Relaxed structures: P-43m Cu3VS4(100) on Fm-3m KI(100)

4 cells of Cu3VS4(100) on 5 of KI(100), with [001] along [01-3]; the film is strained by +3.8% and +3.8% in the plane and −1.4% along its normal. The learned potential PET-MAD placed the film on the substrate, for up to three pairs of terminations. DFT then relaxed up to 6 Å on each side of the interface, with the rest of the substrate held and the rest of the film rigid, and the same atoms of each slab alone.

The interface (60 Cu, 30 I, 30 K, 80 S and 20 V atoms), relaxed in r2SCAN+rVV10:
220
Lattice="4.9589 9.9177 0 -9.9177 4.9589 0 0 0 60.48" pbc="T T F"
I 0.001 0.001 7.452
K -2.477 2.482 7.486
I -4.957 4.96 7.452
I 0.001 4.96 7.452
K -7.436 7.441 7.486
K -2.477 7.441 7.486
K 2.482 7.441 7.486
I -4.957 9.918 7.452
I 0.001 9.919 7.452
K -2.477 12.399 7.486
I -2.483 2.48 10.974
K -9.906 4.968 10.958
K -4.947 4.968 10.958
K 0.012 4.968 10.958
I -7.442 7.439 10.974
I -2.483 7.439 10.974
I 2.476 7.439 10.974
K -4.947 9.927 10.958
K 0.012 9.927 10.958
I -2.483 12.398 10.974
I 0 0 14.472
K -2.479 2.479 14.472
I -4.959 4.959 14.472
I 0 4.959 14.472
K -7.438 7.438 14.472
K -2.479 7.438 14.472
K 2.479 7.438 14.472
I -4.959 9.918 14.472
I 0 9.918 14.472
K -2.479 12.397 14.472
K 0 0 17.978
I -2.479 2.479 17.978
K -4.959 4.959 17.978
K 0 4.959 17.978
I -7.438 7.438 17.978
I -2.479 7.438 17.978
I 2.479 7.438 17.978
K -4.959 9.918 17.978
K 0 9.918 17.978
I -2.479 12.397 17.978
K 2.521 7.407 21.403
K -7.437 7.478 21.399
K -2.477 7.454 21.417
K -2.45 12.347 21.42
K -2.455 2.48 21.48
I -0.009 4.963 21.515
I -4.938 9.907 21.549
I 0.053 9.909 21.486
I -9.86 4.936 21.576
I -4.983 4.971 21.58
I 2.562 7.186 24.778
I -2.476 7.686 24.805
I -2.434 2.472 24.938
I -7.548 7.359 24.873
I -2.264 12.422 24.924
K 0.307 9.74 24.997
K -0.217 5.127 25.086
K -4.728 5.052 25.166
K 4.825 9.804 25.183
K -4.923 9.916 25.492
Cu -8.262 8.119 27.108
Cu -1.572 11.521 27.118
S -0.286 2.998 28.22
S 0.393 11.605 28.218
S -5.41 5.471 28.3
S -1.915 6.588 28.307
S 2.016 8 28.327
S -4.412 14.082 28.29
S -6.768 9.147 28.412
S -3.041 10.42 28.398
Cu 0.112 1.097 29.528
Cu -4.963 3.58 29.531
Cu -1.153 4.806 29.528
V -3.643 6.009 29.483
V 3.747 8.586 29.489
Cu 1.259 9.792 29.532
V 1.358 3.605 29.576
Cu 2.498 6.135 29.585
Cu -6.114 7.243 29.593
Cu -2.39 8.46 29.562
V -1.251 10.994 29.57
Cu -3.695 12.316 29.588
S -3.08 4.261 30.733
S 3.188 10.338 30.735
S 0.708 5.316 30.794
S -8.036 6.82 30.816
S -4.201 7.718 30.787
S -0.606 9.278 30.785
S -5.601 11.841 30.794
S -1.774 12.733 30.817
Cu 1.285 3.591 32.186
Cu -3.636 5.98 32.154
Cu 3.747 8.621 32.156
Cu -1.176 11.001 32.183
S -0.439 3.001 33.562
S -5.397 5.48 33.562
S -1.932 6.638 33.562
S 2.041 7.96 33.562
S -6.89 9.117 33.562
S -2.918 10.439 33.562
S 0.548 11.597 33.562
S -4.411 14.076 33.562
Cu 0.051 1.099 34.806
Cu -4.908 3.579 34.806
V 1.295 3.578 34.801
Cu -1.185 4.817 34.802
V -3.664 6.058 34.801
Cu 2.53 6.058 34.806
Cu -6.144 7.297 34.802
Cu -2.429 8.538 34.806
V 3.774 8.537 34.801
Cu 1.294 9.776 34.802
V -1.185 11.017 34.801
Cu -3.664 12.256 34.802
S -3.088 4.326 36.042
S 0.713 5.311 36.042
S -8.047 6.806 36.042
S -4.246 7.791 36.042
S -0.609 9.285 36.042
S 3.192 10.27 36.042
S -5.568 11.764 36.042
S -1.767 12.75 36.042
Cu 1.293 3.58 37.435
Cu -3.666 6.059 37.435
Cu 3.772 8.538 37.435
Cu -1.186 11.018 37.435
S -0.439 3.001 38.83
S -5.397 5.48 38.83
S -1.932 6.638 38.831
S 2.041 7.96 38.83
S -6.89 9.117 38.831
S -2.918 10.439 38.83
S 0.548 11.597 38.831
S -4.411 14.076 38.831
Cu 0.051 1.099 40.075
Cu -4.908 3.579 40.075
V 1.295 3.578 40.069
Cu -1.185 4.817 40.071
V -3.664 6.058 40.069
Cu 2.53 6.058 40.075
Cu -6.144 7.297 40.071
Cu -2.429 8.538 40.075
V 3.774 8.537 40.069
Cu 1.294 9.776 40.071
V -1.185 11.017 40.069
Cu -3.664 12.256 40.071
S -3.088 4.326 41.311
S 0.713 5.311 41.311
S -8.047 6.806 41.311
S -4.246 7.791 41.311
S -0.609 9.285 41.311
S 3.192 10.27 41.311
S -5.568 11.764 41.311
S -1.767 12.75 41.311
Cu 1.293 3.58 42.703
Cu -3.666 6.059 42.703
Cu 3.772 8.538 42.703
Cu -1.186 11.018 42.703
S -0.439 3.001 44.099
S -5.397 5.48 44.099
S -1.932 6.638 44.099
S 2.041 7.96 44.099
S -6.89 9.117 44.099
S -2.918 10.439 44.099
S 0.548 11.597 44.099
S -4.411 14.076 44.099
Cu 0.051 1.099 45.343
Cu -4.908 3.579 45.343
V 1.295 3.578 45.338
Cu -1.185 4.817 45.339
V -3.664 6.058 45.338
Cu 2.53 6.058 45.343
Cu -6.144 7.297 45.339
Cu -2.429 8.538 45.343
V 3.774 8.537 45.338
Cu 1.294 9.776 45.339
V -1.185 11.017 45.338
Cu -3.664 12.256 45.339
S -3.088 4.326 46.58
S 0.713 5.311 46.579
S -8.047 6.806 46.58
S -4.246 7.791 46.579
S -0.609 9.285 46.58
S 3.192 10.27 46.579
S -5.568 11.764 46.58
S -1.767 12.75 46.579
Cu 1.297 3.583 47.997
Cu -3.668 6.061 47.956
Cu 3.77 8.54 47.956
Cu -1.183 11.021 47.997
S -0.429 3.003 49.404
S -5.388 5.484 49.358
S -1.937 6.634 49.352
S 2.05 7.963 49.358
S -6.893 9.113 49.399
S -2.908 10.442 49.404
S 0.545 11.593 49.399
S -4.416 14.073 49.352
Cu 0.102 1.086 50.621
Cu -4.938 3.589 50.617
Cu -1.154 4.858 50.615
V -3.659 6.058 50.571
Cu 2.5 6.069 50.617
Cu -6.165 7.27 50.615
Cu -2.377 8.524 50.621
V 3.779 8.538 50.571
Cu 1.274 9.749 50.615
Cu -3.634 12.297 50.615
V 1.298 3.579 50.684
V -1.181 11.017 50.684
S -3.075 4.302 51.859
S 0.72 5.309 51.862
S -8.042 6.807 51.863
S -4.247 7.819 51.856
S -0.604 9.287 51.863
S 3.191 10.298 51.856
S -5.554 11.74 51.859
S -1.76 12.748 51.862
Cu -3.67 6.057 53.023
Cu 3.768 8.537 53.023

The strained slab of P-43m Cu3VS4(100) alone (60 Cu, 80 S and 20 V atoms), relaxed in r2SCAN+rVV10:
160
Lattice="4.9589 9.9177 0 -9.9177 4.9589 0 0 0 40.32" pbc="T T F"
Cu 1.293 3.574 7.22
Cu -1.187 11.023 7.22
S -0.462 2.992 8.387
S -5.399 5.479 8.384
S -1.934 6.635 8.381
S 2.041 7.96 8.382
S -6.871 9.121 8.385
S -2.94 10.432 8.385
S 0.569 11.602 8.386
S -4.411 14.074 8.383
Cu 0.086 1.069 9.633
Cu -4.937 3.607 9.633
Cu -1.177 4.861 9.63
V -3.666 6.057 9.563
Cu 2.501 6.087 9.63
Cu -6.151 7.254 9.633
Cu -2.393 8.508 9.629
V 3.774 8.536 9.563
Cu 1.286 9.734 9.631
Cu -3.656 12.299 9.631
V 1.293 3.578 9.667
V -1.185 11.016 9.667
S -3.089 4.331 10.844
S -4.239 7.784 10.845
S 3.198 10.262 10.845
S -5.568 11.768 10.843
S 0.718 5.308 10.883
S -8.047 6.808 10.883
S -0.608 9.285 10.882
S -1.761 12.744 10.885
Cu -3.659 6.059 12.239
Cu 3.78 8.537 12.239
Cu 1.3 3.58 12.272
Cu -1.179 11.016 12.272
S -0.431 2.997 13.65
S -5.39 5.476 13.65
S 2.048 7.956 13.65
S -2.911 10.435 13.65
S -1.924 6.634 13.65
S -6.883 9.113 13.65
S 0.555 11.593 13.65
S -4.404 14.072 13.65
Cu 0.058 1.095 14.894
Cu -4.901 3.575 14.894
V 1.302 3.574 14.889
Cu -1.178 4.813 14.89
V -3.657 6.054 14.889
Cu 2.537 6.054 14.894
Cu -6.137 7.293 14.89
Cu -2.421 8.534 14.894
V 3.781 8.533 14.889
Cu 1.302 9.772 14.89
V -1.177 11.013 14.889
Cu -3.657 12.252 14.89
S -3.081 4.322 16.131
S 0.72 5.307 16.13
S -8.04 6.802 16.131
S -4.239 7.787 16.13
S -0.602 9.281 16.131
S 3.199 10.266 16.13
S -5.561 11.76 16.131
S -1.76 12.746 16.13
Cu 1.3 3.576 17.523
Cu -3.659 6.055 17.523
Cu 3.78 8.534 17.523
Cu -1.179 11.014 17.523
S -0.431 2.997 18.919
S -5.39 5.476 18.919
S -1.924 6.634 18.919
S 2.048 7.956 18.919
S -6.883 9.113 18.919
S -2.911 10.435 18.919
S 0.555 11.593 18.919
S -4.404 14.072 18.919
Cu 0.058 1.095 20.163
Cu -4.901 3.575 20.163
V 1.302 3.574 20.158
Cu -1.178 4.813 20.159
V -3.657 6.054 20.158
Cu 2.537 6.054 20.163
Cu -6.137 7.293 20.159
Cu -2.421 8.534 20.163
V 3.781 8.533 20.158
Cu 1.302 9.772 20.159
V -1.177 11.013 20.158
Cu -3.657 12.252 20.159
S -3.081 4.322 21.399
S 0.72 5.307 21.399
S -8.04 6.802 21.399
S -4.239 7.787 21.399
S -0.602 9.281 21.399
S 3.199 10.266 21.399
S -5.561 11.76 21.399
S -1.76 12.746 21.399
Cu 1.3 3.576 22.791
Cu -3.659 6.055 22.791
Cu 3.78 8.534 22.791
Cu -1.179 11.014 22.791
S -0.431 2.997 24.187
S -5.39 5.476 24.187
S -1.924 6.634 24.187
S 2.048 7.956 24.187
S -6.883 9.113 24.187
S -2.911 10.435 24.187
S 0.555 11.593 24.187
S -4.404 14.072 24.187
Cu 0.058 1.095 25.431
Cu -4.901 3.575 25.431
V 1.302 3.574 25.426
Cu -1.178 4.813 25.427
V -3.657 6.054 25.426
Cu 2.537 6.054 25.431
Cu -6.137 7.293 25.427
Cu -2.421 8.534 25.431
V 3.781 8.533 25.426
Cu 1.302 9.772 25.427
V -1.177 11.013 25.426
Cu -3.657 12.252 25.427
S -3.081 4.322 26.668
S 0.72 5.307 26.668
S -8.04 6.802 26.668
S -4.239 7.787 26.668
S -0.602 9.281 26.668
S 3.199 10.266 26.668
S -5.561 11.76 26.668
S -1.76 12.746 26.668
Cu -3.661 6.057 28.044
Cu 3.777 8.536 28.044
Cu 1.304 3.579 28.085
Cu -1.176 11.017 28.085
S -5.381 5.48 29.447
S -1.93 6.63 29.44
S 2.057 7.959 29.447
S -4.409 14.069 29.44
S -0.421 2.999 29.492
S -6.886 9.109 29.487
S -2.901 10.438 29.492
S 0.553 11.589 29.487
Cu 0.109 1.082 30.709
Cu -4.931 3.585 30.705
Cu -1.147 4.854 30.703
V -3.652 6.054 30.66
Cu 2.508 6.065 30.705
Cu -6.157 7.266 30.704
Cu -2.37 8.521 30.709
V 3.787 8.534 30.66
Cu 1.281 9.745 30.704
Cu -3.627 12.293 30.703
V 1.305 3.575 30.772
V -1.174 11.013 30.772
S -3.067 4.298 31.947
S 0.727 5.305 31.95
S -4.24 7.815 31.944
S 3.198 10.294 31.944
S -5.547 11.736 31.947
S -1.753 12.744 31.95
S -8.035 6.803 31.951
S -0.597 9.283 31.951
Cu -3.663 6.053 33.111
Cu 3.775 8.533 33.111
